Relaxed structures: Y3TiN

In Y3TiN, every Ti atom was replaced by Si, In or Sn. Each began in the structure of Y3TiN, and the atoms and the lattice relaxed within its symmetry.

Y3TiN (Pm-3m), spin-polarized, relaxed in r2SCAN (VASP):
{"group": "Pm-3m", "cell": {"a": 4.82}, "sites": [["N", "1b", 0.5, 0.5, 0.5], ["Ti", "1a", 0, 0, 0], ["Y", "3c", 0, 0.5, 0.5]]}

Y3TiN (Pm-3m), spin-polarized, relaxed in PBEsol (VASP):
{"group": "Pm-3m", "cell": {"a": 4.755}, "sites": [["N", "1b", 0.5, 0.5, 0.5], ["Ti", "1a", 0, 0, 0], ["Y", "3c", 0, 0.5, 0.5]]}

Y3TiN (Pm-3m), spin-polarized, relaxed in LDA (Quantum ESPRESSO) (doubtful):
{"group": "Pm-3m", "cell": {"a": 4.719}, "sites": [["N", "1b", 0.5, 0.5, 0.5], ["Ti", "1a", 0, 0, 0], ["Y", "3c", 0, 0.5, 0.5]]}

Y3SnN (Pm-3m), relaxed in PBEsol (VASP) (doubtful: two programs disagree under PBEsol):
{"group": "Pm-3m", "cell": {"a": 4.741}, "sites": [["N", "1b", 0.5, 0.5, 0.5], ["Sn", "1a", 0, 0, 0], ["Y", "3c", 0, 0.5, 0.5]]}

Y3SnN (Pm-3m), relaxed in LDA (Quantum ESPRESSO):
{"group": "Pm-3m", "cell": {"a": 4.7}, "sites": [["N", "1b", 0.5, 0.5, 0.5], ["Sn", "1a", 0, 0, 0], ["Y", "3c", 0, 0.5, 0.5]]}

Y3SnN (Pm-3m), relaxed in HSE06 (VASP):
{"group": "Pm-3m", "cell": {"a": 4.773}, "sites": [["N", "1b", 0.5, 0.5, 0.5], ["Sn", "1a", 0, 0, 0], ["Y", "3c", 0, 0.5, 0.5]]}

Y3InN (Pm-3m), held on the lattice of Y3TiN, relaxed in r2SCAN (VASP):
{"group": "Pm-3m", "cell": {"a": 4.82}, "sites": [["In", "1a", 0, 0, 0], ["N", "1b", 0.5, 0.5, 0.5], ["Y", "3c", 0, 0.5, 0.5]]}

Y3InN (Pm-3m), held on the lattice of Y3TiN, relaxed in PBEsol (VASP):
{"group": "Pm-3m", "cell": {"a": 4.755}, "sites": [["In", "1a", 0, 0, 0], ["N", "1b", 0.5, 0.5, 0.5], ["Y", "3c", 0, 0.5, 0.5]]}
